Relaxed structures: Im-3m Na(110) on Fd-3m NdPt2(111)

12 cells of Na(110) on 6 of NdPt2(111), with [1-1-1] along [10-1]; the film is strained by +4.4% and +0.4% in the plane and −2.3% along its normal. The learned potential PET-MAD placed the film on the substrate, for up to three pairs of terminations. DFT then relaxed up to 6 Å on each side of the interface, with the rest of the substrate held and the rest of the film rigid, and the same atoms of each slab alone.

The interface (48 Na, 36 Nd and 72 Pt atoms), relaxed in r2SCAN+rVV10:
156
Lattice="-10.9459 0 0 2.7365 -14.2192 0 0 0 38.4" pbc="T T F"
Nd -2.738 -14.21 7.512
Nd 2.735 -14.21 7.512
Nd -5.474 -9.47 7.512
Nd -0.001 -9.47 7.512
Nd -8.211 -4.73 7.512
Nd -2.738 -4.73 7.512
Pt -5.466 -14.206 9.037
Pt 0.006 -14.206 9.037
Pt -4.102 -11.856 9.032
Pt 1.371 -11.856 9.032
Pt -6.821 -11.85 9.04
Pt -1.348 -11.85 9.04
Pt -8.203 -9.466 9.037
Pt -2.73 -9.466 9.037
Pt -9.557 -7.11 9.04
Pt -6.839 -7.116 9.032
Pt -4.085 -7.11 9.04
Pt -1.366 -7.116 9.032
Pt -5.466 -4.726 9.037
Pt 0.007 -4.726 9.037
Pt -9.575 -2.377 9.032
Pt -6.821 -2.37 9.04
Pt -4.102 -2.377 9.032
Pt -1.348 -2.37 9.04
Nd -8.208 -14.215 10.802
Nd -2.735 -14.215 10.802
Nd -5.472 -9.476 10.802
Nd 0.001 -9.476 10.802
Nd -8.208 -4.736 10.802
Nd -2.735 -4.736 10.802
Pt -8.21 -11.059 11.322
Pt -2.737 -11.059 11.322
Pt -5.473 -6.32 11.322
Pt 0 -6.32 11.322
Pt -8.21 -1.58 11.322
Pt -2.737 -1.58 11.322
Nd -5.475 -12.636 11.888
Nd -0.002 -12.636 11.888
Nd -8.212 -7.897 11.888
Nd -2.739 -7.897 11.888
Nd -5.475 -3.157 11.888
Nd -0.002 -3.157 11.888
Pt -8.21 -12.639 13.586
Pt -2.736 -12.639 13.586
Pt -6.841 -10.269 13.586
Pt -4.105 -10.269 13.586
Pt -1.368 -10.269 13.586
Pt 1.368 -10.269 13.586
Pt -5.473 -7.9 13.586
Pt 0 -7.9 13.586
Pt -9.578 -5.53 13.586
Pt -6.841 -5.53 13.586
Pt -4.105 -5.53 13.586
Pt -1.368 -5.53 13.586
Pt -8.209 -3.16 13.586
Pt -2.736 -3.16 13.586
Pt -9.578 -0.79 13.586
Pt -6.841 -0.79 13.586
Pt -4.105 -0.79 13.586
Pt -1.368 -0.79 13.586
Nd -5.476 -12.626 15.262
Nd -0.002 -12.644 15.271
Nd -8.213 -7.897 15.259
Nd -2.736 -7.9 15.257
Nd -5.464 -3.165 15.258
Nd -0.014 -3.169 15.258
Pt -2.726 -14.21 15.801
Pt 2.718 -14.206 15.806
Pt -5.473 -9.492 15.808
Pt 0.002 -9.49 15.809
Pt -8.21 -4.74 15.78
Pt -2.74 -4.734 15.806
Nd -8.218 -1.56 16.317
Nd -8.221 -11.056 16.359
Nd -2.734 -11.051 16.352
Nd -5.461 -6.329 16.369
Nd -0.017 -6.325 16.378
Nd -2.738 -1.573 16.387
Pt -6.845 -13.43 18.001
Pt -4.113 -13.439 17.99
Pt -1.373 -13.421 18.034
Pt 0.008 -11.06 18.037
Pt -6.836 -8.688 18.014
Pt -4.109 -8.679 18.016
Pt -1.365 -8.68 18.008
Pt 1.366 -8.679 18.015
Pt -8.199 -6.316 17.974
Pt -2.744 -6.315 18.015
Pt -9.59 -3.97 17.967
Pt -6.831 -3.955 17.962
Pt -1.379 -3.952 18.032
Pt -4.09 -3.94 18.034
Pt -5.455 -1.578 17.999
Pt -0.011 -1.584 17.998
Pt 1.359 -13.434 18.058
Pt -5.471 -11.06 18.052
Nd -8.208 -1.784 19.616
Nd -8.126 -11.012 19.682
Nd -2.805 -11.037 19.669
Nd -5.544 -6.194 19.744
Nd 0.062 -6.282 19.765
Nd -2.736 -1.589 19.768
Pt -5.467 -12.765 20.247
Pt -2.717 -7.865 20.221
Pt -8.197 -7.834 20.213
Pt -5.506 -3.172 20.233
Pt 0.024 -3.187 20.223
Pt -0.047 -12.611 20.294
Na -10.88 -0.054 20.723
Na -0.029 -9.5 20.838
Na -5.529 -0.068 20.764
Na -5.393 -9.221 20.963
Na -2.73 -4.761 20.993
Na -8.249 -4.778 21.505
Na 1.479 -12.24 22.826
Na -8.218 -0.634 22.758
Na -1.751 -12.069 22.871
Na -5.668 -11.729 22.872
Na -8.361 -8.473 22.892
Na -2.269 -7.769 23.002
Na -0.169 -2.896 23.007
Na -5.368 -3.132 23.051
Na -3.121 -0.741 24.4
Na -5.773 -6.642 24.632
Na 0.883 -6.447 24.971
Na -2.407 -4.561 25.011
Na -7.864 -13.988 25.324
Na 0.082 -10.189 25.296
Na -3.602 -10.014 25.26
Na -8.281 -3.173 25.298
Na -3.9 -13.694 25.419
Na -7.227 -10.311 25.498
Na -5.923 -12.114 28.041
Na -2.274 -12.114 28.041
Na 1.375 -12.114 28.041
Na -8.431 -8.56 28.041
Na -4.783 -8.56 28.041
Na -1.134 -8.56 28.041
Na -7.291 -5.005 28.041
Na -3.642 -5.005 28.041
Na 0.006 -5.005 28.041
Na -9.799 -1.45 28.041
Na -6.151 -1.45 28.041
Na -2.502 -1.45 28.041
Na -4.668 -13.888 30.928
Na -1.02 -13.888 30.928
Na 2.629 -13.888 30.928
Na -7.177 -10.333 30.928
Na -3.528 -10.333 30.928
Na 0.121 -10.333 30.928
Na -6.037 -6.778 30.928
Na -2.388 -6.778 30.928
Na 1.261 -6.778 30.928
Na -8.545 -3.223 30.928
Na -4.896 -3.223 30.928
Na -1.248 -3.223 30.928

The strained slab of Im-3m Na(110) alone (48 Na atoms), relaxed in r2SCAN+rVV10:
48
Lattice="-10.9459 0 0 2.7365 -14.2192 0 0 0 22.4" pbc="T T F"
Na -5.887 -12.106 6.904
Na -2.238 -12.099 6.896
Na 1.404 -12.101 6.896
Na -4.737 -8.551 6.906
Na -8.398 -8.545 6.902
Na -1.099 -8.549 6.896
Na -7.255 -4.994 6.893
Na -3.603 -4.994 6.894
Na 0.034 -4.989 6.891
Na -9.774 -1.426 6.896
Na -6.121 -1.43 6.886
Na -2.477 -1.435 6.899
Na -4.631 -13.879 9.735
Na -0.984 -13.869 9.733
Na 2.663 -13.867 9.735
Na -7.15 -10.318 9.739
Na -3.503 -10.324 9.734
Na 0.145 -10.312 9.729
Na -6.009 -6.77 9.735
Na -2.361 -6.765 9.731
Na 1.285 -6.756 9.735
Na -8.511 -3.204 9.729
Na -4.864 -3.205 9.73
Na -1.217 -3.208 9.732
Na -5.9 -12.096 12.626
Na -2.251 -12.096 12.626
Na 1.398 -12.096 12.626
Na -8.408 -8.541 12.626
Na -4.759 -8.541 12.626
Na -1.111 -8.541 12.626
Na -7.268 -4.986 12.626
Na -3.619 -4.986 12.626
Na 0.029 -4.986 12.626
Na -9.776 -1.431 12.626
Na -6.128 -1.431 12.626
Na -2.479 -1.431 12.626
Na -4.645 -13.869 15.513
Na -0.996 -13.869 15.513
Na 2.652 -13.869 15.513
Na -7.154 -10.314 15.513
Na -3.505 -10.314 15.513
Na 0.144 -10.314 15.513
Na -6.013 -6.759 15.513
Na -2.365 -6.759 15.513
Na 1.284 -6.759 15.513
Na -8.522 -3.205 15.513
Na -4.873 -3.205 15.513
Na -1.225 -3.205 15.513

The interface (48 Na, 36 Nd and 72 Pt atoms), relaxed in r2SCAN+rVV10:
156
Lattice="-10.9459 0 0 2.7365 -14.2192 0 0 0 35.84" pbc="T T F"
Pt -8.197 -11.038 6.524
Pt -2.724 -11.038 6.524
Pt -5.46 -6.298 6.524
Pt 0.013 -6.298 6.524
Pt -8.197 -1.558 6.524
Pt -2.724 -1.558 6.524
Nd -5.475 -12.633 6.804
Nd -0.002 -12.633 6.804
Nd -8.212 -7.894 6.804
Nd -2.739 -7.894 6.804
Nd -5.475 -3.154 6.804
Nd -0.002 -3.154 6.804
Pt -8.217 -12.638 8.746
Pt -2.744 -12.638 8.746
Pt -5.481 -7.899 8.746
Pt -0.008 -7.899 8.746
Pt -8.217 -3.159 8.746
Pt -2.744 -3.159 8.746
Pt -6.834 -10.278 8.755
Pt -4.1 -10.263 8.751
Pt -1.361 -10.278 8.755
Pt 1.373 -10.263 8.751
Pt -9.571 -5.538 8.755
Pt -6.837 -5.523 8.751
Pt -4.098 -5.538 8.755
Pt -1.364 -5.523 8.751
Pt -9.573 -0.783 8.751
Pt -6.834 -0.798 8.755
Pt -4.1 -0.783 8.751
Pt -1.361 -0.798 8.755
Nd -5.474 -12.639 10.355
Nd -0.001 -12.639 10.355
Nd -8.21 -7.9 10.355
Nd -2.738 -7.9 10.355
Nd -5.474 -3.16 10.355
Nd -0.001 -3.16 10.355
Pt -5.474 -9.482 10.99
Pt -0.001 -9.482 10.99
Pt -8.21 -4.742 10.99
Pt -2.737 -4.742 10.99
Pt -5.474 -0.002 10.99
Pt -0.001 -0.002 10.99
Nd -8.213 -11.059 11.547
Nd -2.74 -11.059 11.547
Nd -5.477 -6.32 11.547
Nd -0.004 -6.32 11.547
Nd -8.213 -1.58 11.547
Nd -2.74 -1.58 11.547
Pt -6.841 -13.429 13.236
Pt -4.105 -13.429 13.236
Pt -1.368 -13.429 13.236
Pt 1.368 -13.429 13.236
Pt -5.473 -11.059 13.236
Pt 0 -11.059 13.236
Pt -6.841 -8.69 13.236
Pt -4.105 -8.69 13.236
Pt -1.368 -8.69 13.236
Pt 1.368 -8.69 13.236
Pt -8.21 -6.32 13.236
Pt -2.736 -6.32 13.236
Pt -9.578 -3.95 13.236
Pt -6.841 -3.95 13.236
Pt -4.105 -3.95 13.236
Pt -1.368 -3.95 13.236
Pt -5.473 -1.58 13.236
Pt 0 -1.58 13.236
Nd -8.213 -11.057 14.922
Nd -2.737 -11.053 14.92
Nd -5.479 -6.323 14.891
Nd 0.003 -6.32 14.928
Nd -8.214 -1.586 14.928
Nd -2.736 -1.579 14.922
Pt 0 -12.634 15.447
Pt -5.478 -12.629 15.481
Pt -8.232 -7.913 15.479
Pt -2.717 -7.919 15.477
Pt -0.002 -3.151 15.483
Pt -5.478 -3.126 15.47
Nd -8.195 -14.216 15.897
Nd -2.761 -14.209 15.876
Nd -5.478 -9.483 15.921
Nd -0.004 -9.459 15.911
Nd -8.224 -4.73 15.91
Nd -2.731 -4.737 15.884
Pt -1.384 -11.835 17.629
Pt 1.373 -11.831 17.642
Pt -5.481 -4.766 17.637
Pt -2.731 -0.02 17.628
Pt -6.85 -11.844 17.729
Pt -4.105 -11.828 17.721
Pt -8.197 -9.491 17.745
Pt -6.826 -7.109 17.667
Pt -4.128 -7.114 17.652
Pt -1.362 -7.115 17.726
Pt 1.362 -7.124 17.737
Pt 0.013 -4.759 17.711
Pt -9.575 -2.362 17.731
Pt -6.853 -2.381 17.726
Pt -4.099 -2.374 17.712
Pt -1.379 -2.377 17.724
Pt -8.212 -0.014 17.71
Pt -2.745 -9.485 17.755
Nd -2.67 -14.212 19.02
Nd -2.806 -4.757 19.033
Nd 2.649 -14.176 19.07
Nd -0.006 -9.543 19.107
Nd -5.471 -9.415 19.126
Nd -8.13 -4.786 19.087
Na -5.466 -12.603 20.322
Na -8.099 -7.849 20.419
Na -2.865 -7.807 20.43
Na -0.01 -6.359 20.382
Na 0.009 -3.21 20.357
Na -8.231 -1.529 20.404
Na -2.586 -11.17 20.476
Na -8.345 -11.135 20.469
Na -5.485 -3.295 20.514
Na -2.722 -1.44 20.55
Na -5.497 -6.486 22.579
Na -2.886 -4.706 22.574
Na -5.437 -0.076 22.551
Na -0.002 -12.558 22.806
Na -7.741 -13.57 23.125
Na 0.968 -9.294 23.233
Na -8.639 -5.509 23.172
Na -6.494 -9.66 23.264
Na -2.739 -9.45 23.516
Na -4.665 -12.42 23.604
Na -0.392 -2.551 23.606
Na -7.726 -2.319 23.631
Na -0.835 -6.466 23.658
Na -4.006 -2.302 24.001
Na -8.684 -11.228 26.429
Na -5.036 -11.228 26.429
Na -1.387 -11.228 26.429
Na -7.544 -7.673 26.429
Na -3.895 -7.673 26.429
Na -0.247 -7.673 26.429
Na -10.052 -4.119 26.429
Na -6.404 -4.119 26.429
Na -2.755 -4.119 26.429
Na -8.912 -0.564 26.429
Na -5.264 -0.564 26.429
Na -1.615 -0.564 26.429
Na -7.43 -13.002 29.316
Na -3.781 -13.002 29.316
Na -0.132 -13.002 29.316
Na -6.29 -9.447 29.316
Na -2.641 -9.447 29.316
Na 1.008 -9.447 29.316
Na -8.798 -5.892 29.316
Na -5.149 -5.892 29.316
Na -1.501 -5.892 29.316
Na -7.658 -2.337 29.316
Na -4.009 -2.337 29.316
Na -0.36 -2.337 29.316

The slab of Fd-3m NdPt2(111) alone (36 Nd and 72 Pt atoms), relaxed in r2SCAN+rVV10:
108
Lattice="-10.9459 0 0 2.7365 -14.2192 0 0 0 25.92" pbc="T T F"
Pt -8.197 -11.038 6.564
Pt -2.724 -11.038 6.564
Pt -5.46 -6.298 6.564
Pt 0.013 -6.298 6.564
Pt -8.197 -1.558 6.564
Pt -2.724 -1.558 6.564
Nd -5.475 -12.633 6.844
Nd -0.002 -12.633 6.844
Nd -8.212 -7.894 6.844
Nd -2.739 -7.894 6.844
Nd -5.475 -3.154 6.844
Nd -0.002 -3.154 6.844
Pt -8.217 -12.638 8.786
Pt -2.744 -12.638 8.786
Pt -6.834 -10.278 8.795
Pt -4.1 -10.263 8.791
Pt -1.361 -10.278 8.795
Pt 1.373 -10.263 8.791
Pt -5.481 -7.899 8.786
Pt -0.008 -7.899 8.786
Pt -9.571 -5.538 8.795
Pt -6.837 -5.523 8.791
Pt -4.098 -5.538 8.795
Pt -1.364 -5.523 8.791
Pt -8.217 -3.159 8.786
Pt -2.744 -3.159 8.786
Pt -9.573 -0.783 8.791
Pt -6.834 -0.798 8.795
Pt -4.1 -0.783 8.791
Pt -1.361 -0.798 8.795
Nd -5.474 -12.639 10.395
Nd -0.001 -12.639 10.395
Nd -8.21 -7.9 10.395
Nd -2.738 -7.9 10.395
Nd -5.474 -3.16 10.395
Nd -0.001 -3.16 10.395
Pt -5.474 -9.482 11.03
Pt -0.001 -9.482 11.03
Pt -8.21 -4.742 11.03
Pt -2.737 -4.742 11.03
Pt -5.474 -0.002 11.03
Pt -0.001 -0.002 11.03
Nd -8.213 -11.059 11.587
Nd -2.74 -11.059 11.587
Nd -5.477 -6.32 11.587
Nd -0.004 -6.32 11.587
Nd -8.213 -1.58 11.587
Nd -2.74 -1.58 11.587
Pt -6.841 -13.429 13.276
Pt -4.105 -13.429 13.276
Pt -1.368 -13.429 13.276
Pt 1.368 -13.429 13.276
Pt -5.473 -11.059 13.276
Pt 0 -11.059 13.276
Pt -6.841 -8.69 13.276
Pt -4.105 -8.69 13.276
Pt -1.368 -8.69 13.276
Pt 1.368 -8.69 13.276
Pt -8.21 -6.32 13.276
Pt -2.736 -6.32 13.276
Pt -9.578 -3.95 13.276
Pt -6.841 -3.95 13.276
Pt -4.105 -3.95 13.276
Pt -1.368 -3.95 13.276
Pt -5.473 -1.58 13.276
Pt 0 -1.58 13.276
Nd -8.208 -11.06 14.942
Nd -2.736 -11.059 14.943
Nd -5.473 -6.319 14.943
Nd -0.002 -6.319 14.942
Nd -8.212 -1.581 14.943
Nd -2.736 -1.582 14.943
Pt -5.474 -12.638 15.511
Pt -0.002 -12.637 15.513
Pt -8.211 -7.898 15.512
Pt -2.741 -7.9 15.512
Pt -5.477 -3.158 15.512
Pt -0.003 -3.158 15.513
Nd -2.738 -14.216 15.978
Nd 2.732 -14.214 15.982
Nd -5.476 -9.474 15.979
Nd 0.001 -9.476 15.976
Nd -8.214 -4.738 15.981
Nd -2.742 -4.738 15.984
Pt -6.932 -11.968 17.716
Pt -1.461 -11.975 17.718
Pt -4.163 -11.701 17.714
Pt 1.31 -11.71 17.717
Pt -8.066 -9.5 17.717
Pt -2.58 -9.5 17.718
Pt -4.194 -7.234 17.72
Pt 1.279 -7.229 17.72
Pt -6.897 -6.97 17.716
Pt -1.421 -6.969 17.71
Pt -5.323 -4.76 17.717
Pt 0.153 -4.758 17.718
Pt -6.947 -2.501 17.717
Pt -1.474 -2.502 17.717
Pt -9.65 -2.213 17.717
Pt -4.177 -2.218 17.717
Pt -8.056 -0.018 17.717
Pt -2.586 -0.023 17.717
Nd -2.752 -14.215 19.2
Nd 2.733 -14.213 19.203
Nd -5.481 -9.48 19.199
Nd -0.005 -9.48 19.196
Nd -8.21 -4.744 19.202
Nd -2.744 -4.739 19.204

The interface (48 Na, 36 Nd and 72 Pt atoms), relaxed in r2SCAN+rVV10:
156
Lattice="-10.9459 0 0 2.7365 -14.2192 0 0 0 36" pbc="T T F"
Pt -5.473 -14.188 6.584
Pt 0 -14.188 6.584
Pt -6.818 -11.856 6.58
Pt -4.124 -11.857 6.58
Pt -1.345 -11.856 6.58
Pt 1.349 -11.857 6.58
Pt -8.21 -9.448 6.584
Pt -2.737 -9.448 6.584
Pt -9.555 -7.117 6.58
Pt -6.86 -7.118 6.58
Pt -4.082 -7.117 6.58
Pt -1.387 -7.118 6.58
Pt -5.473 -4.709 6.584
Pt 0 -4.709 6.584
Pt -9.597 -2.378 6.58
Pt -6.818 -2.377 6.58
Pt -4.124 -2.378 6.58
Pt -1.345 -2.377 6.58
Nd -2.739 -14.217 7.672
Nd 2.734 -14.217 7.672
Nd -5.475 -9.477 7.672
Nd -0.002 -9.477 7.672
Nd -8.212 -4.737 7.672
Nd -2.739 -4.737 7.672
Pt -8.21 -11.062 8.784
Pt -2.738 -11.062 8.784
Pt -5.474 -6.322 8.784
Pt -0.001 -6.322 8.784
Pt -8.21 -1.582 8.784
Pt -2.738 -1.582 8.784
Nd -5.476 -12.639 9.27
Nd -0.003 -12.639 9.27
Nd -8.213 -7.899 9.27
Nd -2.74 -7.899 9.27
Nd -5.476 -3.159 9.27
Nd -0.003 -3.159 9.27
Pt -8.21 -12.639 10.997
Pt -2.736 -12.639 10.997
Pt -6.841 -10.269 10.997
Pt -4.105 -10.269 10.997
Pt -1.368 -10.269 10.997
Pt 1.368 -10.269 10.997
Pt -5.473 -7.9 10.997
Pt 0 -7.9 10.997
Pt -9.578 -5.53 10.997
Pt -6.841 -5.53 10.997
Pt -4.105 -5.53 10.997
Pt -1.368 -5.53 10.997
Pt -8.209 -3.16 10.997
Pt -2.736 -3.16 10.997
Pt -9.578 -0.79 10.997
Pt -6.841 -0.79 10.997
Pt -4.105 -0.79 10.997
Pt -1.368 -0.79 10.997
Nd -5.473 -12.639 12.673
Nd 0 -12.639 12.673
Nd -8.21 -7.9 12.673
Nd -2.736 -7.9 12.673
Nd -5.473 -3.16 12.673
Nd 0 -3.16 12.673
Pt -2.735 -14.211 13.2
Pt 2.737 -14.216 13.198
Pt -5.461 -9.471 13.219
Pt -0.006 -9.473 13.208
Pt -8.208 -4.751 13.214
Pt -2.734 -4.752 13.218
Nd -8.208 -11.047 13.694
Nd -2.738 -11.046 13.702
Nd -5.47 -6.316 13.724
Nd -0.001 -6.313 13.711
Nd -8.21 -1.58 13.678
Nd -2.736 -1.58 13.682
Pt -6.842 -13.423 15.442
Pt -4.099 -13.421 15.446
Pt 1.371 -13.427 15.442
Pt -0.003 -11.059 15.442
Pt -5.471 -1.573 15.43
Pt 0.001 -1.571 15.435
Pt -1.372 -13.423 15.451
Pt -5.468 -11.051 15.466
Pt -6.839 -8.681 15.469
Pt -4.104 -8.678 15.509
Pt -1.371 -8.686 15.477
Pt 1.373 -8.687 15.455
Pt -8.206 -6.317 15.491
Pt -2.736 -6.319 15.502
Pt -4.104 -3.952 15.463
Pt -9.581 -3.945 15.459
Pt -6.836 -3.947 15.462
Pt -1.366 -3.948 15.471
Nd -2.737 -1.564 16.939
Nd -8.2 -1.539 16.927
Nd -8.188 -11.092 16.969
Nd -2.753 -11.072 16.991
Nd -5.482 -6.306 17.039
Nd 0.015 -6.336 17.001
Pt -5.477 -12.663 17.735
Pt 0.013 -12.65 17.719
Pt -5.46 -3.117 17.733
Pt 0.003 -3.106 17.743
Pt -8.21 -7.952 17.781
Pt -2.706 -7.909 17.834
Nd -5.487 -9.473 18.136
Nd 0.021 -9.526 18.076
Nd -8.23 -4.664 18.08
Nd -2.712 -4.718 18.124
Nd -5.464 -0.012 18.15
Nd -0.001 -0.015 18.157
Na 0.291 -12.586 20.535
Na -8.333 -10.135 20.518
Na -2.645 -1.79 20.51
Na -8.394 -1.479 20.467
Na -5.617 -12.337 20.566
Na -2.578 -10.312 20.617
Na -3.989 -7.121 20.579
Na -0.59 -7.088 20.593
Na -7.728 -7.049 20.582
Na 0.108 -3.676 20.55
Na -5.598 -3.542 20.585
Na -2.687 -13.984 21.754
Na -6.136 -8.907 23.373
Na -1.892 -4.926 23.418
Na -9.075 -5.018 23.508
Na -0.413 -1.403 23.505
Na -7.679 -12.249 23.602
Na 1.049 -8.701 23.575
Na -5.484 -5.315 23.711
Na -2.542 -8.521 23.802
Na -0.352 -12.112 23.855
Na -4.046 -11.945 23.924
Na -4.016 -1.79 23.917
Na -7.73 -1.554 23.859
Na -6.304 -13.973 26.604
Na -2.656 -13.973 26.604
Na 0.993 -13.973 26.604
Na -8.813 -10.418 26.604
Na -5.164 -10.418 26.604
Na -1.516 -10.418 26.604
Na -7.673 -6.864 26.604
Na -4.024 -6.864 26.604
Na -0.375 -6.864 26.604
Na -10.181 -3.309 26.604
Na -6.533 -3.309 26.604
Na -2.884 -3.309 26.604
Na -7.558 -12.192 29.491
Na -3.91 -12.192 29.491
Na -0.261 -12.192 29.491
Na -6.418 -8.637 29.491
Na -2.77 -8.637 29.491
Na 0.879 -8.637 29.491
Na -8.927 -5.082 29.491
Na -5.278 -5.082 29.491
Na -1.629 -5.082 29.491
Na -7.786 -1.527 29.491
Na -4.138 -1.527 29.491
Na -0.489 -1.527 29.491
